Relaxed structures from a DFT study of atomic C adsorbed on Mo(321) precovered with 9.0 C per nm²

They can include metastable forms and reference structures, such as a clean host or a free molecule. Learned potentials proposed many of the starting structures, and made any amorphous part.

A slab (C10Mo66), relaxed in rev-vdW-DF2 with the first 30 atoms held:
76
Lattice="9.9571 0 0 -1.9914 11.1768 0 0 0 22.5" pbc="T T F"
Mo 0 0 6
Mo 7.966 1.863 6
Mo 5.974 3.726 6
Mo 3.983 5.588 6
Mo 1.991 7.451 6
Mo 0 9.314 6
Mo 2.987 0.532 6.841
Mo 0.996 2.395 6.841
Mo 8.961 4.258 6.841
Mo 6.97 6.121 6.841
Mo 4.978 7.983 6.841
Mo 2.987 9.846 6.841
Mo 5.974 1.065 7.683
Mo 3.983 2.927 7.683
Mo 1.991 4.79 7.683
Mo 0 6.653 7.683
Mo 7.966 8.516 7.683
Mo 5.974 10.379 7.683
Mo 8.961 1.597 8.525
Mo 6.97 3.46 8.525
Mo 4.978 5.322 8.525
Mo 2.987 7.185 8.525
Mo 0.996 9.048 8.525
Mo -0.996 10.911 8.525
Mo 3.983 0.266 9.366
Mo 1.991 2.129 9.366
Mo 0 3.992 9.366
Mo 7.966 5.854 9.366
Mo 5.974 7.717 9.366
Mo 3.983 9.58 9.366
Mo 0.954 6.388 10.136
Mo 6.947 0.778 10.207
Mo 4.963 2.655 10.198
Mo 2.962 4.521 10.152
Mo -1.029 8.235 10.207
Mo 6.957 10.086 10.162
Mo 0.046 1.357 10.992
Mo 6.025 5.054 11.049
Mo 4.033 6.935 11.043
Mo 2.019 8.805 10.952
Mo 8.012 3.198 11.073
Mo 0.072 10.654 11.094
Mo 1.031 3.724 11.949
Mo 3.046 1.802 12.016
Mo -0.974 5.536 12.007
Mo 6.976 7.398 12.011
Mo 5.014 9.251 11.983
Mo 3.004 11.149 12.008
Mo 8.115 0.487 12.622
Mo 3.976 4.345 12.589
Mo 1.951 6.223 12.56
Mo 8.012 9.89 12.64
Mo 6.005 2.361 12.702
Mo 0.024 7.996 12.678
Mo 2.619 8.779 13.435
Mo 0.823 1.324 13.464
Mo 8.605 3.024 13.72
Mo 6.562 4.908 13.709
Mo 4.508 6.804 13.773
Mo 0.47 10.447 14.056
C 4.516 8.774 14.23
C 7.299 1.582 14.345
C 0.632 3.195 14.251
C 5.003 3.539 14.259
C 8.526 4.989 14.301
C 2.901 5.566 14.295
C 6.495 6.886 14.299
C 2.503 10.614 14.284
Mo 0.625 5.167 14.421
Mo 6.549 8.928 14.443
C -1.004 9.102 14.435
Mo 4.511 10.832 14.383
C 2.565 1.274 14.519
Mo 2.696 3.369 14.458
Mo 8.474 7.021 14.476
Mo 4.543 1.476 14.631

A slab (C10Mo66), relaxed in rev-vdW-DF2 with the first 30 atoms held:
76
Lattice="9.9571 0 0 -1.9914 11.1768 0 0 0 22.5" pbc="T T F"
Mo 0 0 6
Mo 7.966 1.863 6
Mo 5.974 3.726 6
Mo 3.983 5.588 6
Mo 1.991 7.451 6
Mo 0 9.314 6
Mo 2.987 0.532 6.841
Mo 0.996 2.395 6.841
Mo 8.961 4.258 6.841
Mo 6.97 6.121 6.841
Mo 4.978 7.983 6.841
Mo 2.987 9.846 6.841
Mo 5.974 1.065 7.683
Mo 3.983 2.927 7.683
Mo 1.991 4.79 7.683
Mo 0 6.653 7.683
Mo 7.966 8.516 7.683
Mo 5.974 10.379 7.683
Mo 8.961 1.597 8.525
Mo 6.97 3.46 8.525
Mo 4.978 5.322 8.525
Mo 2.987 7.185 8.525
Mo 0.996 9.048 8.525
Mo -0.996 10.911 8.525
Mo 3.983 0.266 9.366
Mo 1.991 2.129 9.366
Mo 0 3.992 9.366
Mo 7.966 5.854 9.366
Mo 5.974 7.717 9.366
Mo 3.983 9.58 9.366
Mo 0.984 6.37 10.091
Mo -1.022 8.239 10.122
Mo 6.942 10.085 10.145
Mo 6.93 0.803 10.194
Mo 3.037 4.498 10.177
Mo 4.977 2.643 10.278
Mo 0.088 1.333 11.046
Mo 2.077 8.79 11.017
Mo 0.073 10.646 11.043
Mo 8.026 3.217 11.08
Mo 6.049 5.026 11.145
Mo 4.063 6.904 11.056
Mo 1.008 3.698 11.796
Mo 2.979 1.814 11.932
Mo 4.959 0.004 12.026
Mo -0.961 5.637 12.017
Mo 6.953 7.426 11.999
Mo 4.936 9.283 11.997
Mo 8.143 0.453 12.522
Mo 1.993 6.113 12.46
Mo 0.065 8.033 12.486
Mo 8.038 9.828 12.582
Mo 3.996 4.235 12.858
Mo 6.35 2.324 12.951
Mo 8.965 3.312 13.722
Mo 6.7 5.014 13.776
Mo 4.425 6.862 13.772
Mo 2.382 8.851 13.77
Mo 1.761 3.423 14.149
Mo 0.23 10.48 14.114
C 6.425 6.997 14.232
C 4.344 8.901 14.233
C 2.343 10.88 14.174
C 7.871 1.607 14.33
Mo 4.024 1.722 14.272
C 5.303 3.499 14.264
C 8.817 5.344 14.261
C 2.857 5.354 14.274
C 1.933 1.369 14.391
Mo 8.49 7.476 14.415
Mo 6.377 9.058 14.407
Mo 4.39 11.03 14.355
Mo -0.089 0.756 14.459
Mo 0.822 6.094 14.584
C 0.604 8.178 14.606
C -1.71 9.875 14.784

A slab (C10Mo66), relaxed in rev-vdW-DF2 with the first 30 atoms held:
76
Lattice="9.9571 0 0 -1.9914 11.1768 0 0 0 22.5" pbc="T T F"
Mo 0 0 6
Mo 7.966 1.863 6
Mo 5.974 3.726 6
Mo 3.983 5.588 6
Mo 1.991 7.451 6
Mo 0 9.314 6
Mo 2.987 0.532 6.841
Mo 0.996 2.395 6.841
Mo 8.961 4.258 6.841
Mo 6.97 6.121 6.841
Mo 4.978 7.983 6.841
Mo 2.987 9.846 6.841
Mo 5.974 1.065 7.683
Mo 3.983 2.927 7.683
Mo 1.991 4.79 7.683
Mo 0 6.653 7.683
Mo 7.966 8.516 7.683
Mo 5.974 10.379 7.683
Mo 8.961 1.597 8.525
Mo 6.97 3.46 8.525
Mo 4.978 5.322 8.525
Mo 2.987 7.185 8.525
Mo 0.996 9.048 8.525
Mo -0.996 10.911 8.525
Mo 3.983 0.266 9.366
Mo 1.991 2.129 9.366
Mo 0 3.992 9.366
Mo 7.966 5.854 9.366
Mo 5.974 7.717 9.366
Mo 3.983 9.58 9.366
Mo 0.945 6.394 10.141
Mo 6.966 0.779 10.192
Mo 5.003 2.67 10.195
Mo 2.981 4.526 10.165
Mo -1.033 8.233 10.235
Mo 6.957 10.072 10.162
Mo 0.051 1.353 10.999
Mo 4.03 6.915 11.043
Mo 2.009 8.79 10.969
Mo 8.021 3.196 11.067
Mo 6.007 5.046 11.1
Mo 0.07 10.642 11.084
Mo 3.045 1.844 11.833
Mo 3.015 11.141 11.93
Mo 1.056 3.739 11.961
Mo 8.955 5.538 12.03
Mo 6.954 7.41 12.043
Mo 4.993 9.263 11.981
Mo 1.939 6.223 12.548
Mo 8.146 0.465 12.602
Mo 6.081 2.344 12.718
Mo 3.931 4.258 12.71
Mo 8.027 9.92 12.671
Mo -0.059 7.993 12.785
Mo 1.059 1.29 13.479
Mo 2.474 8.816 13.476
Mo 8.679 2.978 13.666
Mo 4.483 6.854 13.713
Mo 6.512 4.868 13.79
C 2.33 10.711 14.037
Mo 4.095 1.531 14.228
C 0.682 3.207 14.155
C 4.413 8.852 14.194
C 7.461 1.517 14.327
C 5.067 3.444 14.327
C 8.491 4.923 14.298
C 2.906 5.558 14.277
Mo 4.383 10.953 14.325
Mo 0.589 5.204 14.394
C 6.423 6.867 14.358
Mo 6.469 8.921 14.411
Mo 0.27 10.379 14.42
C -1.253 9.033 14.54
Mo 8.403 6.938 14.576
Mo 2.587 3.481 14.749
C 2.315 1.185 15.12

A slab (C10Mo66), relaxed in rev-vdW-DF2 with the first 30 atoms held:
76
Lattice="9.9571 0 0 -1.9914 11.1768 0 0 0 22.5" pbc="T T F"
Mo 0 0 6
Mo 7.966 1.863 6
Mo 5.974 3.726 6
Mo 3.983 5.588 6
Mo 1.991 7.451 6
Mo 0 9.314 6
Mo 2.987 0.532 6.841
Mo 0.996 2.395 6.841
Mo 8.961 4.258 6.841
Mo 6.97 6.121 6.841
Mo 4.978 7.983 6.841
Mo 2.987 9.846 6.841
Mo 5.974 1.065 7.683
Mo 3.983 2.927 7.683
Mo 1.991 4.79 7.683
Mo 0 6.653 7.683
Mo 7.966 8.516 7.683
Mo 5.974 10.379 7.683
Mo 8.961 1.597 8.525
Mo 6.97 3.46 8.525
Mo 4.978 5.322 8.525
Mo 2.987 7.185 8.525
Mo 0.996 9.048 8.525
Mo -0.996 10.911 8.525
Mo 3.983 0.266 9.366
Mo 1.991 2.129 9.366
Mo 0 3.992 9.366
Mo 7.966 5.854 9.366
Mo 5.974 7.717 9.366
Mo 3.983 9.58 9.366
Mo -1.027 8.233 10.118
Mo 6.912 10.12 10.107
Mo 6.945 0.766 10.166
Mo 4.97 2.654 10.223
Mo 3.023 4.525 10.208
Mo 0.989 6.39 10.178
Mo 0.055 1.341 11.046
Mo 8.016 3.199 11.036
Mo 2.044 8.788 11.043
Mo 0.061 10.663 10.982
Mo 6.056 5.055 11.11
Mo 4.036 6.914 11.113
Mo 1.049 3.695 11.832
Mo 2.998 1.805 11.97
Mo -0.907 5.568 12.04
Mo 6.988 7.382 12.004
Mo 4.965 9.267 12.006
Mo 2.991 11.15 12.003
Mo 7.931 9.903 12.438
Mo 6.165 2.332 12.623
Mo -0.054 8.093 12.566
Mo 7.995 0.529 12.693
Mo 1.968 6.127 12.675
Mo 4.102 4.213 12.806
Mo 9.086 3.113 13.479
Mo 0.453 10.643 13.648
Mo 2.527 8.736 13.68
Mo 6.762 4.894 13.754
Mo 4.594 6.794 13.781
Mo 0.179 0.863 14.225
C 2.261 1.41 14.228
Mo 2.031 3.434 14.169
C 1.018 7.394 14.23
C 2.391 10.74 14.236
C 5.5 3.394 14.335
C 8.76 5.019 14.306
C 3.096 5.351 14.311
C 6.588 6.938 14.287
C 4.501 8.809 14.255
C -1.14 9.38 14.266
Mo 4.324 1.675 14.351
Mo 6.592 9.068 14.383
Mo 8.611 7.125 14.452
Mo 4.423 10.792 14.498
C 8.331 0.193 14.845
Mo 0.717 5.439 14.828

A slab (C11Mo66), relaxed in rev-vdW-DF2 with the first 30 atoms held:
77
Lattice="9.9571 0 0 -1.9914 11.1768 0 0 0 22.5" pbc="T T F"
Mo 0 0 6
Mo 7.966 1.863 6
Mo 5.974 3.726 6
Mo 3.983 5.588 6
Mo 1.991 7.451 6
Mo 0 9.314 6
Mo 2.987 0.532 6.841
Mo 0.996 2.395 6.841
Mo 8.961 4.258 6.841
Mo 6.97 6.121 6.841
Mo 4.978 7.983 6.841
Mo 2.987 9.846 6.841
Mo 5.974 1.065 7.683
Mo 3.983 2.927 7.683
Mo 1.991 4.79 7.683
Mo 0 6.653 7.683
Mo 7.966 8.516 7.683
Mo 5.974 10.379 7.683
Mo 8.961 1.597 8.525
Mo 6.97 3.46 8.525
Mo 4.978 5.322 8.525
Mo 2.987 7.185 8.525
Mo 0.996 9.048 8.525
Mo -0.996 10.911 8.525
Mo 3.983 0.266 9.366
Mo 1.991 2.129 9.366
Mo 0 3.992 9.366
Mo 7.966 5.854 9.366
Mo 5.974 7.717 9.366
Mo 3.983 9.58 9.366
Mo 6.927 0.784 10.146
Mo 6.938 10.093 10.101
Mo 3.014 4.522 10.176
Mo 0.972 6.412 10.203
Mo -1.016 8.238 10.159
Mo 4.977 2.658 10.252
Mo 8.018 3.184 11.042
Mo 4.029 6.895 11.003
Mo 0.021 10.663 11.027
Mo 0.098 1.364 11.075
Mo 6.031 5.009 11.117
Mo 2.03 8.812 11.069
Mo 1.056 3.769 11.817
Mo 3.038 1.788 11.918
Mo -0.944 5.543 12.024
Mo 6.99 7.355 11.964
Mo 4.93 9.259 12.009
Mo 2.957 11.153 12.02
Mo 8.042 0.436 12.463
Mo 7.866 9.864 12.523
Mo 2.037 6.233 12.673
Mo -0.054 8.115 12.662
Mo 6.195 2.239 12.799
Mo 3.98 4.157 12.818
Mo 4.69 6.849 13.484
Mo 8.945 2.945 13.585
C 2.175 4.439 13.686
Mo 6.657 4.818 13.736
Mo 2.483 8.792 13.749
Mo 0.304 10.642 13.876
Mo 1.514 2.521 14.115
C 4.449 8.799 14.12
C 8.692 4.89 14.233
C 2.391 10.815 14.223
C 7.718 1.526 14.295
C 5.242 3.419 14.312
C 6.549 6.789 14.336
C 0.967 7.148 14.254
C -1.216 9.218 14.317
Mo 4.065 1.687 14.375
Mo 8.582 7.004 14.447
Mo 6.488 8.86 14.499
Mo 4.55 10.941 14.516
Mo 0.633 5.153 14.723
Mo 9.547 0.373 14.78
C 1.7 0.837 15.131
C 6.234 10.462 15.697

A slab (C11Mo66), relaxed in rev-vdW-DF2 with the first 30 atoms held:
77
Lattice="9.9571 0 0 -1.9914 11.1768 0 0 0 22.5" pbc="T T F"
Mo 0 0 6
Mo 7.966 1.863 6
Mo 5.974 3.726 6
Mo 3.983 5.588 6
Mo 1.991 7.451 6
Mo 0 9.314 6
Mo 2.987 0.532 6.841
Mo 0.996 2.395 6.841
Mo 8.961 4.258 6.841
Mo 6.97 6.121 6.841
Mo 4.978 7.983 6.841
Mo 2.987 9.846 6.841
Mo 5.974 1.065 7.683
Mo 3.983 2.927 7.683
Mo 1.991 4.79 7.683
Mo 0 6.653 7.683
Mo 7.966 8.516 7.683
Mo 5.974 10.379 7.683
Mo 8.961 1.597 8.525
Mo 6.97 3.46 8.525
Mo 4.978 5.322 8.525
Mo 2.987 7.185 8.525
Mo 0.996 9.048 8.525
Mo -0.996 10.911 8.525
Mo 3.983 0.266 9.366
Mo 1.991 2.129 9.366
Mo 0 3.992 9.366
Mo 7.966 5.854 9.366
Mo 5.974 7.717 9.366
Mo 3.983 9.58 9.366
Mo 4.944 2.654 10.122
Mo 2.933 4.538 10.119
Mo 6.968 0.8 10.182
Mo 0.975 6.35 10.184
Mo -1.006 8.233 10.215
Mo 7.003 10.11 10.2
Mo 8.015 3.19 11.049
Mo 6.029 5.067 10.984
Mo 2.045 8.787 11.018
Mo 0.047 1.321 11.118
Mo 4.041 6.939 11.068
Mo 0.064 10.642 11.088
Mo 5.033 9.282 11.825
Mo 5.051 0.013 12.003
Mo 2.989 1.815 12
Mo 0.977 3.679 12.021
Mo -0.967 5.541 12
Mo 6.985 7.386 11.953
Mo 3.934 4.329 12.457
Mo 5.915 2.502 12.583
Mo 0.195 7.908 12.625
Mo 7.931 0.498 12.707
Mo 8.093 9.791 12.75
Mo 2.088 6.147 12.783
Mo 3.07 8.732 13.508
Mo 6.418 5.042 13.641
Mo 8.484 3.115 13.69
Mo 0.738 10.478 13.711
Mo 0.585 1.175 13.798
C 6.313 6.965 14.044
C 6.984 1.743 14.246
Mo 6.036 8.949 14.215
C 2.712 10.657 14.164
C 2.578 1.339 14.287
C 0.496 3.19 14.262
C 4.81 3.8 14.277
C 8.35 5.115 14.258
Mo 8.349 7.241 14.344
C -0.484 8.981 14.334
C 7.068 10.873 14.321
Mo 4.598 1.536 14.446
Mo 2.585 3.469 14.411
Mo 0.426 5.172 14.491
Mo 4.156 6.45 14.534
Mo 4.592 10.951 14.809
C 2.356 5.665 14.944
C 4.275 8.465 15.09

A slab (C11Mo66), relaxed in rev-vdW-DF2 with the first 30 atoms held:
77
Lattice="9.9571 0 0 -1.9914 11.1768 0 0 0 22.5" pbc="T T F"
Mo 0 0 6
Mo 7.966 1.863 6
Mo 5.974 3.726 6
Mo 3.983 5.588 6
Mo 1.991 7.451 6
Mo 0 9.314 6
Mo 2.987 0.532 6.841
Mo 0.996 2.395 6.841
Mo 8.961 4.258 6.841
Mo 6.97 6.121 6.841
Mo 4.978 7.983 6.841
Mo 2.987 9.846 6.841
Mo 5.974 1.065 7.683
Mo 3.983 2.927 7.683
Mo 1.991 4.79 7.683
Mo 0 6.653 7.683
Mo 7.966 8.516 7.683
Mo 5.974 10.379 7.683
Mo 8.961 1.597 8.525
Mo 6.97 3.46 8.525
Mo 4.978 5.322 8.525
Mo 2.987 7.185 8.525
Mo 0.996 9.048 8.525
Mo -0.996 10.911 8.525
Mo 3.983 0.266 9.366
Mo 1.991 2.129 9.366
Mo 0 3.992 9.366
Mo 7.966 5.854 9.366
Mo 5.974 7.717 9.366
Mo 3.983 9.58 9.366
Mo 2.945 4.52 10.132
Mo 6.966 0.829 10.225
Mo 4.958 2.649 10.175
Mo 0.982 6.349 10.185
Mo -0.998 8.231 10.222
Mo 6.986 10.096 10.203
Mo 0.044 1.307 11.028
Mo 6.053 5.02 10.972
Mo 1.998 8.784 11.01
Mo 8.018 3.187 11.097
Mo 4.038 6.982 11.081
Mo 0.02 10.63 11.098
Mo 7 7.346 11.859
Mo 4.991 9.41 11.866
Mo 2.995 11.137 11.941
Mo 3.008 1.828 11.983
Mo 1.033 3.69 11.991
Mo 8.971 5.522 12.04
Mo 3.954 4.405 12.537
Mo 5.906 2.509 12.704
Mo 2.03 6.133 12.697
C 5.162 6.255 12.725
Mo 0.127 7.868 12.661
Mo 8.014 0.603 12.761
Mo 7.965 9.707 12.86
Mo 0.736 1.299 13.501
Mo 2.884 8.517 13.544
Mo 0.651 10.413 13.712
Mo 8.483 3.049 13.814
C 6.167 9.98 13.765
Mo 6.428 4.999 13.859
C 2.679 10.531 14.005
Mo 5.782 7.97 14.059
C 0.556 3.211 14.245
C 8.464 5.125 14.19
C 2.646 1.274 14.265
C 6.964 1.527 14.304
Mo 2.65 3.336 14.383
C 4.784 3.731 14.39
Mo 0.48 5.208 14.449
C -0.604 8.93 14.371
Mo 4.691 1.352 14.496
Mo 8.208 7.217 14.495
Mo 4.118 6.163 14.779
Mo 4.499 10.35 14.785
C 4.045 8.294 15.2
C 6.199 6.38 15.297

A slab (C11Mo66), relaxed in rev-vdW-DF2 with the first 30 atoms held:
77
Lattice="9.9571 0 0 -1.9914 11.1768 0 0 0 22.5" pbc="T T F"
Mo 0 0 6
Mo 7.966 1.863 6
Mo 5.974 3.726 6
Mo 3.983 5.588 6
Mo 1.991 7.451 6
Mo 0 9.314 6
Mo 2.987 0.532 6.841
Mo 0.996 2.395 6.841
Mo 8.961 4.258 6.841
Mo 6.97 6.121 6.841
Mo 4.978 7.983 6.841
Mo 2.987 9.846 6.841
Mo 5.974 1.065 7.683
Mo 3.983 2.927 7.683
Mo 1.991 4.79 7.683
Mo 0 6.653 7.683
Mo 7.966 8.516 7.683
Mo 5.974 10.379 7.683
Mo 8.961 1.597 8.525
Mo 6.97 3.46 8.525
Mo 4.978 5.322 8.525
Mo 2.987 7.185 8.525
Mo 0.996 9.048 8.525
Mo -0.996 10.911 8.525
Mo 3.983 0.266 9.366
Mo 1.991 2.129 9.366
Mo 0 3.992 9.366
Mo 7.966 5.854 9.366
Mo 5.974 7.717 9.366
Mo 3.983 9.58 9.366
Mo 4.944 2.654 10.122
Mo 2.934 4.538 10.119
Mo 6.969 0.799 10.182
Mo 0.975 6.35 10.184
Mo -1.005 8.232 10.215
Mo 7.003 10.11 10.2
Mo 8.016 3.189 11.049
Mo 6.03 5.067 10.983
Mo 2.045 8.787 11.018
Mo 0.048 1.32 11.118
Mo 4.041 6.939 11.068
Mo 0.064 10.641 11.088
Mo 5.034 9.281 11.825
Mo 5.051 0.013 12.002
Mo 2.989 1.815 12
Mo 0.978 3.678 12.02
Mo -0.967 5.54 12
Mo 6.986 7.386 11.953
Mo 3.934 4.328 12.457
Mo 5.915 2.502 12.582
Mo 0.196 7.908 12.625
Mo 7.931 0.497 12.707
Mo 2.088 6.146 12.784
Mo 8.094 9.791 12.75
Mo 3.072 8.73 13.509
Mo 6.418 5.04 13.641
Mo 8.485 3.115 13.689
Mo 0.739 10.478 13.711
Mo 0.585 1.174 13.798
C 6.314 6.963 14.045
C 6.984 1.743 14.246
Mo 6.036 8.947 14.215
C 2.714 10.657 14.163
C 2.579 1.339 14.286
C 0.496 3.189 14.261
C 4.809 3.801 14.279
C 8.35 5.114 14.258
Mo 8.35 7.24 14.344
C -0.484 8.981 14.333
C 7.068 10.872 14.322
Mo 4.599 1.535 14.445
Mo 2.586 3.47 14.412
Mo 0.426 5.17 14.492
Mo 4.156 6.446 14.535
Mo 4.593 10.951 14.809
C 2.354 5.666 14.945
C 4.275 8.463 15.089

A slab (C10Mo66), relaxed in rev-vdW-DF2 with the first 30 atoms held:
76
Lattice="9.9571 0 0 -1.9914 11.1768 0 0 0 22.5" pbc="T T F"
Mo 0 0 6
Mo 7.966 1.863 6
Mo 5.974 3.726 6
Mo 3.983 5.588 6
Mo 1.991 7.451 6
Mo 0 9.314 6
Mo 2.987 0.532 6.841
Mo 0.996 2.395 6.841
Mo 8.961 4.258 6.841
Mo 6.97 6.121 6.841
Mo 4.978 7.983 6.841
Mo 2.987 9.846 6.841
Mo 5.974 1.065 7.683
Mo 3.983 2.927 7.683
Mo 1.991 4.79 7.683
Mo 0 6.653 7.683
Mo 7.966 8.516 7.683
Mo 5.974 10.379 7.683
Mo 8.961 1.597 8.525
Mo 6.97 3.46 8.525
Mo 4.978 5.322 8.525
Mo 2.987 7.185 8.525
Mo 0.996 9.048 8.525
Mo -0.996 10.911 8.525
Mo 3.983 0.266 9.366
Mo 1.991 2.129 9.366
Mo 0 3.992 9.366
Mo 7.966 5.854 9.366
Mo 5.974 7.717 9.366
Mo 3.983 9.58 9.366
Mo 2.953 4.533 10.141
Mo 6.976 0.802 10.189
Mo 4.976 2.647 10.172
Mo 0.986 6.348 10.176
Mo -1.012 8.224 10.203
Mo 6.983 10.098 10.182
Mo 6.041 5.046 11.01
Mo 2.037 8.792 11.011
Mo 0.055 1.333 11.105
Mo 8.017 3.183 11.058
Mo 4.043 6.932 11.067
Mo 0.037 10.652 11.071
Mo 3.011 1.843 11.932
Mo 5.018 9.291 11.856
Mo 5.041 0.011 11.96
Mo 1.023 3.714 12.03
Mo -0.984 5.544 11.985
Mo 6.945 7.383 11.969
Mo 3.985 4.29 12.496
Mo 0.179 7.883 12.621
Mo 8.008 0.482 12.666
Mo 6 2.429 12.726
Mo 8.062 9.742 12.689
Mo 2.107 6.18 12.776
Mo 3.003 8.828 13.52
Mo 0.662 10.337 13.624
Mo 0.742 1.127 13.71
Mo 8.652 3.1 13.679
Mo 6.427 5.027 13.681
C 6.256 6.992 14.099
Mo 4.119 1.648 14.223
C 8.364 5.089 14.221
C 2.552 10.804 14.198
C 7.227 10.931 14.24
C 7.285 1.769 14.31
C 0.692 3.203 14.272
C 4.925 3.671 14.278
Mo 8.298 7.213 14.332
C -0.561 8.927 14.345
Mo 6.024 9.034 14.28
Mo 2.645 3.743 14.52
Mo 0.433 5.268 14.468
Mo 4.156 6.658 14.466
Mo 4.486 11.136 14.649
C 2.386 5.79 14.977
C 4.244 8.687 15.1
